Relaxed structures from a DFT study of the asymmetric 45.0° grain boundary (4 -4 1)/(-1 -14 10) (Σ99) in bcc Mo

They can include metastable forms and reference structures, such as a clean host or a free molecule. Learned potentials proposed many of the starting structures, and made any amorphous part.

A form of the boundary (Mo324), relaxed in r2SCAN:
324
Lattice="12.991 0 -0.002 -2.2925 13.1696 -0.0009 2.9061 1.279 30.1452" pbc="T T T"
Mo 6.1 2.196 0.013
Mo 5.349 6.585 0
Mo 4.198 4.128 0.316
Mo 3.454 8.499 0.302
Mo 2.679 12.9 0.298
Mo 3.051 1.661 0.598
Mo 2.298 6.042 0.603
Mo 1.54 10.428 0.58
Mo -0.386 12.379 0.849
Mo 1.128 3.6 0.875
Mo 0.38 7.976 0.862
Mo -0.007 1.146 1.113
Mo -0.766 5.54 1.116
Mo -1.524 9.921 1.098
Mo 11.062 3.084 1.348
Mo 10.31 7.466 1.327
Mo 9.552 11.859 1.335
Mo 9.926 0.608 1.586
Mo 9.145 4.994 1.58
Mo 8.401 9.397 1.572
Mo 8.002 2.518 1.895
Mo 7.249 6.898 1.894
Mo 6.511 11.296 1.884
Mo 6.098 4.429 2.194
Mo 5.367 8.816 2.188
Mo 4.592 13.214 2.186
Mo 3.485 10.753 2.422
Mo 4.964 1.948 2.494
Mo 4.198 6.367 2.527
Mo 3.026 3.93 2.815
Mo 2.302 8.269 2.789
Mo 1.52 12.686 2.769
Mo 1.893 1.494 3.087
Mo 1.163 5.896 3.136
Mo 0.382 10.259 3.054
Mo 0.004 3.454 3.332
Mo -0.738 7.827 3.325
Mo -1.53 12.208 3.32
Mo 11.85 1.005 3.488
Mo 11.086 5.379 3.468
Mo 10.34 9.768 3.459
Mo 9.131 7.296 3.708
Mo 9.868 2.905 3.771
Mo 8.382 11.683 3.77
Mo 8.769 0.396 4.049
Mo 7.937 4.722 4.062
Mo 7.26 9.164 4.055
Mo 6.169 6.653 4.435
Mo 5.484 11.093 4.412
Mo 6.875 2.224 4.476
Mo 5.003 4.211 4.566
Mo 4.362 8.584 4.641
Mo 3.511 12.912 4.643
Mo 2.427 10.436 4.731
Mo 3.723 1.727 4.925
Mo 2.988 6.152 5.113
Mo 0.291 12.566 5.338
Mo 1.815 3.756 5.41
Mo 1.114 8.175 5.463
Mo 0.645 1.341 5.611
Mo 10.956 7.658 5.616
Mo -0.791 10.13 5.631
Mo 10.611 0.897 5.743
Mo 11.767 3.383 5.683
Mo 9.743 5.25 5.663
Mo -0.066 5.816 5.666
Mo 9.102 9.528 5.701
Mo 10.193 12.055 5.65
Mo 4.077 3.608 6.817
Mo 5.165 6.134 6.829
Mo 8.057 0.391 6.87
Mo 5.334 0.779 6.895
Mo 6.384 8.475 6.923
Mo 3.442 8.636 6.935
Mo 4.656 11.127 6.89
Mo 1.945 11.361 6.907
Mo 6.682 3.239 6.957
Mo 7.471 10.875 7.211
Mo 7.785 5.619 7.254
Mo 9.377 2.798 7.376
Mo 9.107 7.877 7.66
Mo 10.763 5.196 7.88
Mo 10.345 10.374 7.929
Mo 8.775 13.081 7.879
Mo 12.203 2.35 7.974
Mo 11.925 7.638 8.024
Mo 1.858 2.09 8.146
Mo 0.382 4.793 8.119
Mo 11.507 12.809 8.058
Mo 1.472 7.287 8.334
Mo -0.04 10.03 8.355
Mo 2.956 4.729 8.73
Mo 1.021 12.696 8.758
Mo 2.58 9.895 8.946
Mo 4.494 1.994 8.965
Mo 4.132 7.168 9.013
Mo 3.747 12.409 9.085
Mo 5.67 4.445 9.172
Mo 5.278 9.639 9.184
Mo 7.165 1.671 9.271
Mo 6.778 6.887 9.4
Mo 6.378 12.073 9.406
Mo 8.331 4.11 9.529
Mo 7.928 9.317 9.62
Mo 9.805 1.348 9.72
Mo 9.48 6.537 9.864
Mo 11.019 3.757 10.038
Mo 9.103 11.712 9.969
Mo 12.585 1.028 10.226
Mo 10.632 8.971 10.159
Mo 12.196 6.24 10.315
Mo 11.774 11.442 10.445
Mo 0.7 3.489 10.474
Mo 0.309 8.692 10.617
Mo 2.202 0.777 10.707
Mo 1.83 5.968 10.76
Mo 1.451 11.199 10.935
Mo 3.352 3.244 10.961
Mo 2.977 8.432 11.079
Mo 4.906 0.507 11.188
Mo 4.524 5.704 11.248
Mo 4.147 10.924 11.344
Mo 6.06 2.962 11.422
Mo 5.669 8.174 11.503
Mo 5.28 13.375 11.589
Mo 7.189 5.415 11.689
Mo 8.706 2.656 11.845
Mo 6.796 10.621 11.757
Mo 8.321 7.859 11.957
Mo 7.942 13.069 12.027
Mo 9.864 5.107 12.127
Mo 9.47 10.306 12.233
Mo 11.381 2.347 12.302
Mo 11.009 7.562 12.421
Mo 10.618 12.773 12.51
Mo 12.536 4.811 12.591
Mo 12.151 10.03 12.711
Mo 1.074 2.076 12.784
Mo 0.689 7.276 12.883
Mo 0.305 12.497 12.995
Mo 2.216 4.538 13.057
Mo 1.837 9.743 13.177
Mo 3.752 1.794 13.261
Mo 3.366 7 13.342
Mo 2.988 12.214 13.447
Mo 4.891 4.253 13.517
Mo 4.513 9.464 13.616
Mo 6.428 1.507 13.714
Mo 6.041 6.716 13.797
Mo 5.659 11.924 13.885
Mo 7.57 3.963 13.974
Mo 9.091 1.21 14.148
Mo 7.183 9.173 14.066
Mo 8.711 6.421 14.245
Mo 8.32 11.629 14.327
Mo 10.237 3.667 14.417
Mo 9.854 8.88 14.522
Mo 11.765 0.919 14.597
Mo 11.384 6.13 14.699
Mo 11 11.342 14.798
Mo 12.913 3.385 14.869
Mo 12.529 8.596 14.99
Mo 12.149 13.808 15.07
Mo 1.071 5.849 15.156
Mo 2.6 3.104 15.348
Mo 0.687 11.061 15.277
Mo 2.216 8.316 15.447
Mo 1.835 13.527 15.548
Mo 3.746 5.566 15.623
Mo 3.363 10.778 15.729
Mo 5.28 2.816 15.818
Mo 4.889 8.025 15.901
Mo 4.509 13.236 15.998
Mo 6.417 5.273 16.08
Mo 6.03 10.482 16.172
Mo 7.941 2.522 16.261
Mo 7.56 7.73 16.349
Mo 7.172 12.939 16.432
Mo 9.087 4.982 16.53
Mo 8.709 10.193 16.628
Mo 10.612 2.231 16.698
Mo 10.234 7.446 16.804
Mo 9.848 12.652 16.885
Mo 11.763 4.703 16.969
Mo 11.384 9.908 17.089
Mo 13.295 1.949 17.151
Mo 12.911 7.17 17.263
Mo 1.45 4.416 17.435
Mo 12.526 12.37 17.362
Mo 2.982 1.673 17.636
Mo 1.064 9.635 17.554
Mo 2.591 6.884 17.725
Mo 2.219 12.098 17.844
Mo 4.13 4.14 17.912
Mo 3.736 9.339 18.019
Mo 5.659 1.376 18.118
Mo 5.279 6.587 18.189
Mo 4.894 11.79 18.301
Mo 6.804 3.825 18.389
Mo 6.411 9.031 18.457
Mo 8.321 1.071 18.557
Mo 7.931 6.272 18.642
Mo 7.54 11.483 18.724
Mo 9.453 3.522 18.802
Mo 9.077 8.742 18.897
Mo 8.694 13.939 18.958
Mo 10.623 6.014 19.066
Mo 12.149 3.247 19.211
Mo 10.248 11.202 19.184
Mo 11.77 8.478 19.386
Mo 11.398 13.669 19.439
Mo 13.291 5.754 19.529
Mo 1.826 3.003 19.701
Mo 12.9 10.957 19.672
Mo 1.404 8.206 19.831
Mo 1.015 13.417 19.919
Mo 2.968 5.475 19.987
Mo 2.581 10.689 20.107
Mo 4.497 2.734 20.177
Mo 4.12 7.909 20.281
Mo 3.795 13.097 20.426
Mo 5.672 5.129 20.526
Mo 5.269 10.336 20.616
Mo 7.222 2.373 20.74
Mo 6.822 7.559 20.746
Mo 6.435 12.775 20.875
Mo 8.322 4.807 20.961
Mo 7.93 10.001 20.974
Mo 9.853 2.037 21.06
Mo 9.468 7.277 21.133
Mo 11.02 4.551 21.199
Mo 9.106 12.452 21.181
Mo 12.579 1.75 21.388
Mo 10.644 9.717 21.416
Mo 13.64 4.415 21.791
Mo 12.128 7.158 21.811
Mo 13.218 9.653 22.027
Mo 11.742 12.356 21.999
Mo 2.093 1.637 22.087
Mo 1.675 6.808 22.122
Mo 3.255 4.072 22.217
Mo 1.397 12.096 22.172
Mo 4.825 1.365 22.266
Mo 2.837 9.25 22.266
Mo 4.493 6.569 22.485
Mo 4.223 11.648 22.769
Mo 6.129 3.571 22.934
Mo 5.815 8.827 22.892
Mo 11.655 3.084 23.238
Mo 10.158 5.81 23.211
Mo 7.216 5.971 23.222
Mo 6.918 11.207 23.189
Mo 8.944 3.318 23.256
Mo 8.435 8.311 23.317
Mo 9.523 10.838 23.329
Mo 8.266 13.667 23.251
Mo 5.543 14.054 23.276
Mo 4.498 4.918 24.445
Mo 2.989 13.549 24.403
Mo 3.407 2.391 24.495
Mo 14.391 4.315 24.515
Mo 2.644 6.788 24.529
Mo 13.666 8.629 24.48
Mo 3.857 9.196 24.483
Mo 1.833 11.063 24.463
Mo 12.955 13.105 24.535
Mo 12.486 6.27 24.683
Mo 11.785 10.689 24.736
Mo 13.309 1.88 24.808
Mo 10.612 8.293 25.033
Mo 9.877 12.719 25.221
Mo 11.173 4.009 25.414
Mo 10.089 1.533 25.503
Mo 9.238 5.862 25.505
Mo 8.597 10.235 25.579
Mo 8.116 3.352 25.733
Mo 7.431 7.793 25.711
Mo 6.725 12.222 25.669
Mo 6.34 5.281 26.091
Mo 5.663 9.724 26.084
Mo 4.831 14.05 26.097
Mo 5.218 2.763 26.376
Mo 4.469 7.15 26.437
Mo 3.732 11.541 26.375
Mo 3.26 4.677 26.687
Mo 2.514 9.067 26.678
Mo 1.75 13.441 26.658
Mo 15.131 2.238 26.826
Mo 14.338 6.618 26.821
Mo 13.596 10.992 26.814
Mo 12.437 8.549 27.009
Mo 13.218 4.187 27.091
Mo 11.707 12.952 27.059
Mo 10.574 10.516 27.331
Mo 12.08 1.76 27.377
Mo 11.298 6.177 27.357
Mo 9.402 8.079 27.619
Mo 10.116 3.693 27.723
Mo 8.636 12.498 27.651
Mo 9.008 1.232 27.96
Mo 8.233 5.63 27.957
Mo 7.502 10.016 27.951
Mo 7.089 3.15 28.261
Mo 6.351 7.548 28.252
Mo 5.598 11.928 28.251
Mo 5.199 5.049 28.574
Mo 4.455 9.451 28.565
Mo 3.674 13.837 28.56
Mo 4.048 2.587 28.811
Mo 3.29 6.98 28.819
Mo 2.538 11.361 28.797
Mo 15.124 4.525 29.048
Mo 14.366 8.905 29.03
Mo 13.607 13.299 29.032
Mo 13.986 2.067 29.297
Mo 13.22 6.469 29.284
Mo 12.472 10.846 29.271
Mo 11.302 8.404 29.543
Mo 10.549 12.785 29.547
Mo 12.06 4.018 29.566
Mo 10.921 1.545 29.847
Mo 10.146 5.947 29.843
Mo 9.402 10.318 29.83
Mo 7.5 12.249 30.132

A form of the boundary (Mo318), relaxed in r2SCAN:
318
Lattice="12.991 0 -0.001 -2.2925 13.1696 -0.0009 2.211 -0.3589 29.599" pbc="T T T"
Mo 5.349 6.585 0
Mo 4.585 10.973 0.01
Mo 4.209 4.115 0.296
Mo 3.44 8.508 0.318
Mo 2.676 12.916 0.323
Mo 3.066 1.664 0.608
Mo 2.298 6.05 0.592
Mo 1.525 10.451 0.626
Mo 1.157 3.595 0.854
Mo 0.372 7.987 0.873
Mo -0.384 12.388 0.887
Mo 0.008 1.144 1.089
Mo -0.757 5.523 1.087
Mo -1.544 9.935 1.129
Mo 11.073 3.071 1.302
Mo 10.303 7.476 1.33
Mo 9.54 11.837 1.334
Mo 9.924 0.585 1.569
Mo 9.164 4.996 1.557
Mo 8.39 9.38 1.607
Mo 8.02 2.509 1.851
Mo 7.251 6.922 1.896
Mo 6.495 11.272 1.909
Mo 6.87 0.044 2.183
Mo 6.119 4.433 2.154
Mo 5.378 8.819 2.202
Mo 4.964 1.981 2.507
Mo 4.208 6.347 2.47
Mo 3.429 10.768 2.511
Mo 3.047 3.906 2.793
Mo 2.28 8.317 2.796
Mo 1.524 12.73 2.854
Mo 1.94 1.503 3.136
Mo 1.135 5.865 3.077
Mo 0.406 10.286 3.119
Mo 0.013 3.416 3.299
Mo -0.75 7.843 3.289
Mo -1.528 12.209 3.3
Mo 11.859 0.975 3.407
Mo 11.092 5.384 3.422
Mo 10.275 9.748 3.535
Mo 9.902 2.896 3.715
Mo 9.124 7.303 3.756
Mo 8.337 11.587 3.792
Mo 8.762 0.386 4.011
Mo 8.012 4.77 3.987
Mo 7.306 9.104 4.306
Mo 6.988 2.324 4.383
Mo 6.169 6.633 4.437
Mo 5.425 11.035 4.39
Mo 4.276 8.606 4.507
Mo 5.054 4.142 4.576
Mo 3.551 13.035 4.591
Mo 2.946 6.066 4.908
Mo 2.244 10.523 5.085
Mo 3.78 1.852 5.169
Mo 1.054 8.14 5.393
Mo 0.332 12.586 5.427
Mo 0.639 1.274 5.541
Mo 1.858 3.738 5.489
Mo -0.107 5.703 5.524
Mo 10.143 11.993 5.539
Mo 10.619 0.761 5.616
Mo 11.71 3.273 5.57
Mo 9.854 5.303 5.649
Mo 11.028 7.817 5.606
Mo -0.812 10.202 5.556
Mo 3.37 7.977 6.705
Mo 4.488 10.512 6.74
Mo 6.163 2.329 6.798
Mo 7.305 4.768 6.771
Mo 4.563 5.162 6.791
Mo 5.967 7.66 6.841
Mo 5.65 12.891 6.82
Mo 7.137 10.063 6.915
Mo 2.738 12.939 6.858
Mo 9 2.115 7.091
Mo 8.576 7.21 7.159
Mo 9.872 9.595 7.452
Mo 8.356 12.344 7.561
Mo 11.912 1.632 7.814
Mo 10.325 4.312 7.757
Mo 11.459 6.75 7.826
Mo 11.177 12.036 7.844
Mo 0.125 4.055 7.927
Mo 1.598 1.331 8.019
Mo -0.416 9.207 7.98
Mo 1.134 6.498 8.055
Mo 0.711 11.662 8.188
Mo 2.676 3.775 8.375
Mo 2.187 9.111 8.559
Mo 4.124 1.153 8.701
Mo 3.761 6.37 8.822
Mo 5.282 3.608 8.912
Mo 3.397 11.544 8.891
Mo 4.961 8.857 9.011
Mo 6.837 0.858 9.053
Mo 6.434 6.068 9.109
Mo 6.075 11.274 9.229
Mo 7.931 3.303 9.272
Mo 7.59 8.513 9.337
Mo 9.486 0.553 9.493
Mo 9.07 5.752 9.566
Mo 8.766 10.92 9.64
Mo 10.664 2.941 9.827
Mo 10.248 8.176 9.791
Mo 12.232 0.212 9.978
Mo 11.849 5.435 10.068
Mo 11.43 10.616 10.102
Mo 0.382 2.68 10.252
Mo -0.045 7.876 10.301
Mo 1.879 -0.067 10.401
Mo 1.488 5.149 10.495
Mo 1.085 10.36 10.59
Mo 3.011 2.414 10.706
Mo 2.616 7.633 10.79
Mo 2.237 12.829 10.893
Mo 4.161 4.883 10.996
Mo 3.788 10.092 11.079
Mo 5.694 2.135 11.172
Mo 5.327 7.356 11.252
Mo 4.939 12.565 11.335
Mo 6.833 4.593 11.412
Mo 6.472 9.809 11.509
Mo 8.358 1.846 11.604
Mo 7.98 7.054 11.663
Mo 7.606 12.254 11.779
Mo 9.507 4.299 11.865
Mo 9.133 9.496 11.929
Mo 11.048 1.534 12.067
Mo 10.653 6.75 12.126
Mo 10.284 11.953 12.223
Mo 12.196 4.001 12.337
Mo 11.794 9.198 12.394
Mo 0.734 1.254 12.524
Mo 0.345 6.469 12.606
Mo -0.046 11.668 12.686
Mo 1.87 3.721 12.802
Mo 1.48 8.925 12.877
Mo 3.391 0.968 12.982
Mo 3.013 6.178 13.076
Mo 2.63 11.389 13.164
Mo 4.541 3.433 13.259
Mo 4.159 8.641 13.337
Mo 6.066 0.683 13.433
Mo 5.694 5.896 13.526
Mo 5.312 11.105 13.617
Mo 7.22 3.146 13.709
Mo 6.843 8.354 13.793
Mo 8.749 0.396 13.887
Mo 8.365 5.603 13.969
Mo 7.988 10.815 14.061
Mo 9.895 2.856 14.16
Mo 9.51 8.06 14.235
Mo 11.428 0.107 14.34
Mo 11.039 5.316 14.426
Mo 10.654 10.523 14.51
Mo 12.574 2.571 14.627
Mo 12.184 7.778 14.696
Mo 14.095 -0.181 14.799
Mo 0.723 5.031 14.903
Mo 0.333 10.237 14.972
Mo 2.254 2.285 15.089
Mo 1.868 7.492 15.173
Mo 1.479 12.702 15.259
Mo 3.397 4.748 15.364
Mo 3.012 9.952 15.439
Mo 4.919 1.993 15.538
Mo 4.542 7.205 15.63
Mo 4.158 12.413 15.712
Mo 6.064 4.455 15.806
Mo 5.687 9.662 15.891
Mo 7.595 1.703 15.982
Mo 7.213 6.912 16.073
Mo 6.841 12.125 16.166
Mo 8.748 4.167 16.262
Mo 8.366 9.375 16.341
Mo 10.277 1.419 16.435
Mo 9.894 6.63 16.523
Mo 9.516 11.84 16.617
Mo 11.428 3.883 16.722
Mo 11.038 9.087 16.797
Mo 12.953 1.14 16.913
Mo 12.562 6.339 16.993
Mo 12.173 11.554 17.075
Mo 1.114 3.611 17.205
Mo 0.711 8.807 17.262
Mo 2.623 0.855 17.376
Mo 2.254 6.058 17.473
Mo 1.859 11.275 17.532
Mo 3.774 3.312 17.67
Mo 3.4 8.509 17.734
Mo 5.301 0.554 17.82
Mo 4.927 5.754 17.936
Mo 4.549 10.962 17.995
Mo 6.435 2.999 18.09
Mo 6.074 8.216 18.187
Mo 7.968 0.243 18.264
Mo 7.58 5.452 18.347
Mo 7.213 10.673 18.427
Mo 9.12 2.716 18.52
Mo 8.746 7.925 18.603
Mo 10.67 -0.021 18.706
Mo 10.292 5.176 18.809
Mo 9.896 10.394 18.894
Mo 11.822 2.449 19.009
Mo 11.419 7.659 19.104
Mo 11.028 12.876 19.198
Mo 12.952 4.932 19.298
Mo 12.525 10.128 19.347
Mo 1.477 2.192 19.497
Mo 1.058 7.373 19.531
Mo 0.675 12.596 19.622
Mo 2.659 4.632 19.808
Mo 2.243 9.867 19.772
Mo 4.141 1.888 19.959
Mo 3.837 7.056 20.034
Mo 3.421 12.256 20.106
Mo 5.317 4.296 20.262
Mo 4.977 9.505 20.327
Mo 6.833 1.535 20.37
Mo 6.473 6.741 20.49
Mo 6.07 11.95 20.546
Mo 7.946 3.951 20.588
Mo 9.51 1.264 20.708
Mo 7.625 9.201 20.687
Mo 9.146 6.438 20.777
Mo 8.783 11.656 20.898
Mo 10.72 3.697 21.04
Mo 10.231 9.033 21.224
Mo 12.196 1.146 21.411
Mo 11.773 6.31 21.544
Mo 13.323 3.602 21.62
Mo 11.309 11.478 21.58
Mo 12.782 8.753 21.672
Mo 1.73 0.773 21.755
Mo 1.448 6.058 21.774
Mo 2.582 8.497 21.842
Mo 0.995 11.176 21.785
Mo 4.551 0.464 22.038
Mo 3.035 3.214 22.148
Mo 4.331 5.598 22.44
Mo 3.907 10.694 22.508
Mo 10.169 -0.131 22.741
Mo 5.771 2.745 22.684
Mo 7.257 -0.083 22.779
Mo 6.94 5.148 22.758
Mo 8.344 7.647 22.808
Mo 5.602 8.04 22.828
Mo 6.744 10.48 22.801
Mo 8.42 2.296 22.859
Mo 9.537 4.831 22.894
Mo 13.719 2.607 24.043
Mo 1.879 4.991 23.993
Mo 3.054 7.505 23.951
Mo 1.197 9.535 24.029
Mo 2.288 12.047 23.983
Mo 2.764 0.816 24.061
Mo 13.015 7.105 24.075
Mo 11.049 9.07 24.11
Mo 12.268 11.534 24.058
Mo 12.575 0.222 24.172
Mo 11.853 4.668 24.206
Mo 9.127 10.956 24.43
Mo 10.663 2.285 24.514
Mo 9.961 6.742 24.691
Mo 9.356 -0.226 25.008
Mo 7.853 8.666 25.023
Mo 8.632 4.203 25.092
Mo 7.482 1.774 25.209
Mo 6.738 6.175 25.162
Mo 5.919 10.484 25.216
Mo 5.601 3.705 25.294
Mo 4.895 8.038 25.612
Mo 4.145 12.423 25.588
Mo 4.57 1.221 25.807
Mo 3.783 5.505 25.843
Mo 3.005 9.912 25.884
Mo 2.632 3.06 26.064
Mo 1.815 7.424 26.177
Mo 1.048 11.834 26.193
Mo 14.435 0.599 26.299
Mo 13.657 4.965 26.31
Mo 12.894 9.392 26.3
Mo 12.501 2.522 26.48
Mo 11.773 6.944 26.522
Mo 10.967 11.306 26.463
Mo 11.383 0.079 26.745
Mo 10.627 4.491 26.803
Mo 9.86 8.902 26.806
Mo 9.478 2.04 27.088
Mo 8.699 6.461 27.129
Mo 7.943 10.827 27.092
Mo 7.529 3.989 27.397
Mo 6.788 8.375 27.445
Mo 6.037 12.764 27.416
Mo 6.412 1.536 27.69
Mo 5.657 5.886 27.703
Mo 4.887 10.299 27.748
Mo 4.517 3.428 27.992
Mo 3.743 7.812 28.042
Mo 2.983 12.223 28.03
Mo 3.367 0.971 28.265
Mo 2.604 5.332 28.269
Mo 1.834 9.738 28.297
Mo 14.451 2.874 28.47
Mo 13.664 7.285 28.513
Mo 12.899 11.664 28.51
Mo 13.291 0.42 28.712
Mo 12.535 4.821 28.726
Mo 11.75 9.213 28.745
Mo 11.382 2.357 28.973
Mo 10.609 6.758 29.007
Mo 9.841 11.145 28.991
Mo 10.231 -0.108 29.277
Mo 9.467 4.3 29.281
Mo 8.698 8.693 29.304
Mo 8.322 1.835 29.589
